Relaxed surfaces of Tl2Sc5BiTe10 (C2/m)

Miller indices refer to the conventional cell with roughly a = 23.5 Å, b = 4.2 Å, c = 26.1 Å, beta = 107.9°. A slab's termination, or an adsorbate's site, needn't be the most stable one. Unless it was free, the lattice is the bulk crystal's, which may come from another functional.

A (10-1) slab (4 Bi, 20 Sc, 40 Te and 8 Tl atoms), relaxed in r2SCAN with the first 44 atoms held:
72
Lattice="4.2169 0 0 0 29.9722 0 0 0 33.9667" pbc="T T F"
Sc 0 3.081 11.7
Sc 0 18.067 11.7
Sc 2.108 6.56 12.237
Bi 2.108 14.053 12.237
Sc 2.108 21.546 12.237
Bi 2.108 29.039 12.237
Sc 0 10.039 12.774
Sc 0 25.025 12.774
Te 2.108 1.863 13.582
Te 2.108 16.849 13.582
Te 0 5.264 13.722
Te 0 20.25 13.722
Te 0 12.64 14.09
Te 0 27.626 14.09
Te 2.108 8.762 14.268
Te 2.108 23.749 14.268
Sc 0 2.916 15.414
Sc 0 17.902 15.414
Tl 2.108 12.683 16.943
Tl 2.108 27.669 16.943
Te 0 0.541 16.986
Te 2.108 4.152 16.981
Tl 0 6.997 17.024
Te 0 15.527 16.986
Te 2.108 19.139 16.981
Tl 0 21.983 17.024
Sc 2.108 1.778 18.553
Sc 2.108 16.764 18.553
Te 0 10.917 19.699
Te 0 25.903 19.699
Te 2.108 7.04 19.877
Te 2.108 22.026 19.877
Te 2.108 14.416 20.245
Te 2.108 29.402 20.245
Te 0 2.83 20.385
Te 0 17.816 20.385
Sc 2.108 9.641 21.193
Sc 2.108 24.627 21.193
Bi 0 5.627 21.73
Sc 0 13.12 21.73
Bi 0 20.613 21.73
Sc 0 28.106 21.73
Sc 2.108 1.612 22.267
Sc 2.108 16.599 22.267
Te 2.108 9.152 7.361
Te 2.108 24.138 7.361
Tl 0 6.393 7.864
Tl 0 21.379 7.864
Sc 0 10.067 9.031
Sc 0 25.053 9.031
Te 2.108 4.402 10.214
Te 2.108 19.388 10.214
Te 0 0.451 10.448
Te 0 15.437 10.448
Te 0 7.856 10.758
Te 2.108 11.29 10.769
Te 0 22.842 10.758
Te 2.108 26.276 10.769
Te 0 8.39 23.197
Te 2.108 11.824 23.208
Te 0 23.376 23.197
Te 2.108 26.81 23.208
Te 2.108 4.243 23.518
Te 2.108 19.229 23.518
Te 0 0.291 23.753
Te 0 15.277 23.753
Sc 2.108 9.613 24.935
Sc 2.108 24.599 24.935
Tl 2.108 13.287 26.103
Tl 2.108 28.273 26.103
Te 0 10.528 26.606
Te 0 25.514 26.606

A (100) slab (2 Bi, 10 Sc, 20 Te and 4 Tl atoms), relaxed in r2SCAN with the first 18 atoms held:
36
Lattice="4.2169 0 0 0 25.3863 0 0 0 24.1813" pbc="T T F"
Te 0 10.005 10.232
Te 2.108 22.698 10.232
Sc 2.108 8.04 10.269
Sc 0 20.734 10.269
Te 0 5.825 10.607
Te 2.108 18.518 10.607
Te 2.108 2.401 11.878
Te 0 15.095 11.878
Sc 2.108 5.154 12.61
Sc 0 17.847 12.61
Te 2.108 7.978 13.244
Sc 0 9.948 13.227
Te 2.108 11.919 13.21
Te 0 20.671 13.244
Sc 2.108 22.642 13.227
Te 0 24.613 13.21
Sc 0 2.05 13.843
Sc 2.108 14.743 13.843
Te 2.108 2.913 7.447
Te 0 15.606 7.447
Te 2.108 7.446 7.51
Te 0 20.139 7.51
Bi 0 5.153 7.721
Bi 2.108 17.846 7.721
Tl 0 1.124 9.137
Tl 2.108 13.817 9.137
Te 0 4.817 14.607
Te 2.108 17.51 14.607
Te 2.108 1.355 16.006
Sc 2.108 11.954 15.969
Te 0 14.048 16.006
Sc 0 24.647 15.969
Tl 2.108 7.168 16.322
Te 0 9.987 16.303
Tl 0 19.861 16.322
Te 2.108 22.68 16.303

A (20-1) slab (2 Bi, 10 Sc, 20 Te and 4 Tl atoms), relaxed in r2SCAN with the first 17 atoms held:
36
Lattice="4.2169 0 0 2.1084 25.2637 0 0 0 28.6228" pbc="T T F"
Te 2.108 12.129 11.831
Tl 4.217 3.906 11.973
Sc 2.108 9.317 12.516
Te 2.108 22.838 12.571
Sc 2.108 16.91 12.746
Te 2.108 6.526 13.081
Te 4.217 15.166 13.651
Bi 4.217 20.832 13.757
Te 2.108 1.234 13.863
Te 4.217 9.874 14.433
Sc 2.108 24.754 14.768
Te 2.108 18.826 14.943
Sc 4.217 7.083 14.998
Tl 2.108 12.494 15.542
Te 4.217 4.271 15.683
Te 4.217 22.918 16.054
Sc 2.108 2.512 16.573
Te 4.217 18.805 7.542
Te 4.217 12.422 8.276
Sc 2.108 18.478 9.248
Sc 2.108 10.842 9.367
Te 2.108 15.679 10.011
Te 4.217 8.917 10.349
Sc 4.217 13.883 10.795
Te 4.217 18.774 11.494
Tl 4.217 16.91 16.387
Te 2.108 7.363 17.061
Te 4.217 0.768 17.449
Te 4.217 11.568 18.14
Sc 2.108 23.33 18.184
Sc 4.217 5.648 18.488
Bi 2.108 9.558 19.067
Te 2.108 3.776 19.245
Te 4.217 23.525 20.062
Te 4.217 7.605 20.459
Tl 4.217 1.117 20.654
